Relaxed structures: Fm-3m Ir(111) on Fm-3m LaTe(100)

10 cells of Ir(111) on 3 of LaTe(100), with [1-21] along [011]; the film is strained by +1.2% and −2.6% in the plane and +0.4% along its normal. The learned potential PET-MAD placed the film on the substrate, for up to three pairs of terminations. DFT then relaxed up to 6 Å on each side of the interface, with the rest of the substrate held and the rest of the film rigid, and the same atoms of each slab alone.

The interface (Ir60La12Te12), relaxed in r2SCAN+rVV10:
84
Lattice="4.5725 0 0 0 13.7174 0 0 0 38.4" pbc="T T F"
Te 0.015 4.565 7.323
Te 0.015 9.137 7.323
Te 0.015 13.71 7.323
La 2.302 2.28 7.735
La 2.302 6.853 7.735
La 2.302 11.425 7.735
La 0.008 4.566 10.656
La 0.008 9.139 10.656
La 0.008 13.711 10.656
Te 2.295 2.281 10.81
Te 2.295 6.853 10.81
Te 2.295 11.426 10.81
La 2.246 2.271 13.942
Te 4.529 4.561 13.997
La 2.236 6.84 13.984
Te 4.523 9.129 14.03
La 2.236 11.419 13.983
Te 4.529 13.698 13.998
Te 2.273 2.263 17.085
Te 2.222 6.787 17.178
Te 2.221 11.451 17.176
La 4.563 0.04 17.522
La 4.565 4.483 17.519
La 4.502 9.119 17.554
Ir 1.703 6.369 19.933
Ir 1.702 11.836 19.931
Ir 1.705 0.878 20.029
Ir 3.984 2.244 20.041
Ir 1.705 3.607 20.026
Ir 3.954 4.989 20.125
Ir 3.969 7.729 20.081
Ir 1.706 9.102 20.052
Ir 3.968 10.476 20.084
Ir 3.955 13.214 20.125
Ir 0.949 2.243 22.235
Ir 0.972 4.993 22.23
Ir 0.958 7.72 22.232
Ir 0.959 10.483 22.232
Ir 0.972 13.21 22.231
Ir 3.246 0.878 22.299
Ir 3.245 3.608 22.299
Ir 3.23 6.362 22.314
Ir 3.256 9.101 22.285
Ir 3.229 11.841 22.315
Ir 0.215 0.867 24.468
Ir 2.492 2.243 24.485
Ir 0.215 3.619 24.468
Ir 2.495 4.983 24.485
Ir 0.216 6.355 24.463
Ir 2.494 7.736 24.484
Ir 0.214 9.101 24.468
Ir 2.494 10.466 24.484
Ir 0.216 11.848 24.463
Ir 2.495 13.22 24.485
Ir 1.744 0.872 26.705
Ir 4.031 2.244 26.705
Ir 1.744 3.615 26.705
Ir 4.031 4.987 26.705
Ir 1.744 6.359 26.705
Ir 4.031 7.731 26.705
Ir 1.744 9.102 26.705
Ir 4.031 10.474 26.705
Ir 1.744 11.846 26.705
Ir 4.031 13.217 26.705
Ir 3.288 0.871 28.91
Ir 1.002 2.242 28.91
Ir 3.288 3.614 28.91
Ir 1.002 4.986 28.91
Ir 3.288 6.357 28.91
Ir 1.002 7.729 28.91
Ir 3.288 9.101 28.91
Ir 1.002 10.473 28.91
Ir 3.288 11.844 28.91
Ir 1.002 13.216 28.91
Ir 0.257 0.868 31.082
Ir 2.543 2.24 31.082
Ir 0.257 3.612 31.082
Ir 2.543 4.983 31.082
Ir 0.257 6.355 31.082
Ir 2.543 7.727 31.082
Ir 0.257 9.098 31.082
Ir 2.543 10.47 31.082
Ir 0.257 11.842 31.082
Ir 2.543 13.214 31.082

The strained slab of Fm-3m Ir(111) alone (Ir60), relaxed in r2SCAN+rVV10:
60
Lattice="4.5725 0 0 0 13.7174 0 0 0 24" pbc="T T F"
Ir 1.669 0.87 6.502
Ir 3.955 2.242 6.502
Ir 1.669 3.613 6.502
Ir 3.955 4.985 6.502
Ir 1.669 6.357 6.502
Ir 3.955 7.729 6.502
Ir 1.669 9.1 6.502
Ir 3.955 10.472 6.502
Ir 1.669 11.844 6.502
Ir 3.955 13.216 6.502
Ir 3.223 0.87 8.68
Ir 0.937 2.242 8.68
Ir 3.223 3.613 8.68
Ir 0.937 4.985 8.68
Ir 3.223 6.357 8.68
Ir 0.937 7.729 8.68
Ir 3.223 9.1 8.68
Ir 0.937 10.472 8.68
Ir 3.223 11.844 8.68
Ir 0.937 13.216 8.68
Ir 0.188 0.87 10.892
Ir 2.474 2.242 10.892
Ir 0.188 3.614 10.892
Ir 2.474 4.985 10.892
Ir 0.188 6.357 10.892
Ir 2.474 7.729 10.892
Ir 0.188 9.101 10.892
Ir 2.474 10.472 10.892
Ir 0.188 11.844 10.892
Ir 2.474 13.216 10.892
Ir 1.719 0.871 13.121
Ir 4.005 2.243 13.121
Ir 1.719 3.615 13.121
Ir 4.005 4.986 13.121
Ir 1.719 6.358 13.121
Ir 4.005 7.73 13.121
Ir 1.719 9.102 13.121
Ir 4.005 10.473 13.121
Ir 1.719 11.845 13.121
Ir 4.005 13.217 13.121
Ir 3.263 0.87 15.326
Ir 0.976 2.242 15.326
Ir 3.263 3.613 15.326
Ir 0.976 4.985 15.326
Ir 3.263 6.357 15.326
Ir 0.976 7.729 15.326
Ir 3.263 9.1 15.326
Ir 0.976 10.472 15.326
Ir 3.263 11.844 15.326
Ir 0.976 13.216 15.326
Ir 0.231 0.867 17.498
Ir 2.517 2.239 17.498
Ir 0.231 3.611 17.498
Ir 2.517 4.983 17.498
Ir 0.231 6.354 17.498
Ir 2.517 7.726 17.498
Ir 0.231 9.098 17.498
Ir 2.517 10.47 17.498
Ir 0.231 11.841 17.498
Ir 2.517 13.213 17.498
